Relaxed crystal structures

PuCoAl (P-62m), relaxed in r2SCAN:
{"group": "P-62m", "cell": {"a": 6.713, "c": 4.032}, "sites": [["Pu", "3f", 0.4205, 0, 0], ["Co", "1a", 0, 0, 0], ["Co", "2d", "1/3", "2/3", 0.5], ["Al", "3g", 0.7687, 0, 0.5]]}

LuCoAl (P3m1), relaxed in r2SCAN:
{"group": "P3m1", "cell": {"a": 5.243, "c": 8.428}, "sites": [["Lu", "1b", "1/3", "2/3", 0.068], ["Lu", "1b", "1/3", "2/3", 0.4186], ["Lu", "1c", "2/3", "1/3", 0.5389], ["Lu", "1c", "2/3", "1/3", 0.9483], ["Al", "1a", 0, 0, 0.0134], ["Co", "1a", 0, 0, 0.4853], ["Co", "3d", 0.8315, 0.1685, 0.2496], ["Al", "3d", 0.1671, 0.8329, 0.7358]]}

La3CoAl (R3), relaxed in r2SCAN:
{"group": "R3", "cell": {"a": 14.684, "c": 9.093}, "sites": [["La", "9b", 0.1596, 0.121, 0.3187], ["La", "9b", 0.8249, 0.8681, 0.6635], ["La", "9b", 0.0329, 0.2875, 0.0813], ["La", "9b", 0.9766, 0.7615, 0.9512], ["Al", "3a", 0, 0, -0.0067], ["Co", "3a", 0, 0, 0.4796], ["Co", "9b", 0.0679, 0.2832, 0.4103], ["Al", "9b", 0.2395, 0.365, 0.289]]}

YCoAl (Cmcm), relaxed in r2SCAN:
{"group": "Cmcm", "cell": {"a": 5.327, "b": 9.199, "c": 8.717}, "sites": [["Y", "8f", 0, 0.3356, 0.0651], ["Al", "4a", 0, 0, 0], ["Al", "4c", 0, 0.8308, 0.25], ["Co", "8g", 0.2742, 0.08, 0.25]]}

YCoAl (Cmcm), relaxed in PBE:
{"group": "Cmcm", "cell": {"a": 5.451, "b": 8.878, "c": 8.632}, "sites": [["Y", "8f", 0, 0.3403, 0.0687], ["Al", "4a", 0, 0, 0], ["Al", "4c", 0, 0.8092, 0.25], ["Co", "8g", 0.2296, 0.0788, 0.25]]}

YCoAl (Cmcm), no spin, relaxed in r2SCAN:
{"group": "Cmcm", "cell": {"a": 5.44, "b": 8.801, "c": 8.61}, "sites": [["Y", "8f", 0, 0.3416, 0.0696], ["Al", "4a", 0, 0, 0], ["Al", "4c", 0, 0.8068, 0.25], ["Co", "8g", 0.2249, 0.0792, 0.25]]}

Y4Co3Al5 (P-6m2), relaxed in r2SCAN:
{"group": "P-6m2", "cell": {"a": 5.413, "c": 8.771}, "sites": [["Y", "2h", "1/3", "2/3", 0.1739], ["Y", "2i", "2/3", "1/3", 0.3056], ["Al", "2g", 0, 0, 0.224], ["Co", "3j", 0.8169, 0.1831, 0], ["Al", "3k", 0.1689, 0.8311, 0.5]]}

LuCoAl (R-3m), relaxed in r2SCAN:
{"group": "R-3m", "cell": {"a": 5.223, "c": 38.408}, "sites": [["Lu", "6c", 0, 0, 0.3193], ["Lu", "6c", 0, 0, 0.2401], ["Lu", "6c", 0, 0, 0.4555], ["Al", "3a", 0, 0, 0], ["Al", "6c", 0, 0, 0.1054], ["Al", "9d", 0.5, 0, 0.5], ["Co", "18h", 0.1767, 0.8233, 0.0539]]}

GdCoAl (R-3m), relaxed in r2SCAN:
{"group": "R-3m", "cell": {"a": 5.345, "c": 39.568}, "sites": [["Gd", "6c", 0, 0, 0.3186], ["Gd", "6c", 0, 0, 0.2397], ["Gd", "6c", 0, 0, 0.456], ["Al", "3a", 0, 0, 0], ["Al", "6c", 0, 0, 0.1058], ["Al", "9d", 0.5, 0, 0.5], ["Co", "18h", 0.1767, 0.8233, 0.054]]}

Nb6Co4Al3 (C2/m), relaxed in r2SCAN:
{"group": "C2/m", "cell": {"a": 8.673, "b": 4.899, "c": 9.514, "beta": 108.51}, "sites": [["Nb", "4i", 0.1683, 0, 0.4981], ["Nb", "4i", 0.3516, 0, 0.0519], ["Nb", "4i", 0.4545, 0, 0.3614], ["Al", "2a", 0, 0, 0], ["Al", "4i", 0.9022, 0, 0.2275], ["Co", "8j", 0.1571, 0.2518, 0.2286]]}

ScCoAl (R-3m), relaxed in r2SCAN:
{"group": "R-3m", "cell": {"a": 5.11, "c": 37.51}, "sites": [["Sc", "6c", 0, 0, 0.3193], ["Sc", "6c", 0, 0, 0.2401], ["Sc", "6c", 0, 0, 0.4555], ["Al", "3a", 0, 0, 0], ["Al", "6c", 0, 0, 0.1057], ["Al", "9d", 0.5, 0, 0.5], ["Co", "18h", 0.1761, 0.8239, 0.0538]]}

LuCoAl (R-3m), no spin, relaxed in r2SCAN:
{"group": "R-3m", "cell": {"a": 5.277, "c": 36.465}, "sites": [["Lu", "6c", 0, 0, 0.3214], ["Lu", "6c", 0, 0, 0.2423], ["Lu", "6c", 0, 0, 0.4524], ["Al", "3a", 0, 0, 0], ["Al", "6c", 0, 0, 0.1018], ["Al", "9d", 0.5, 0, 0.5], ["Co", "18h", 0.1771, 0.8229, 0.0528]]}
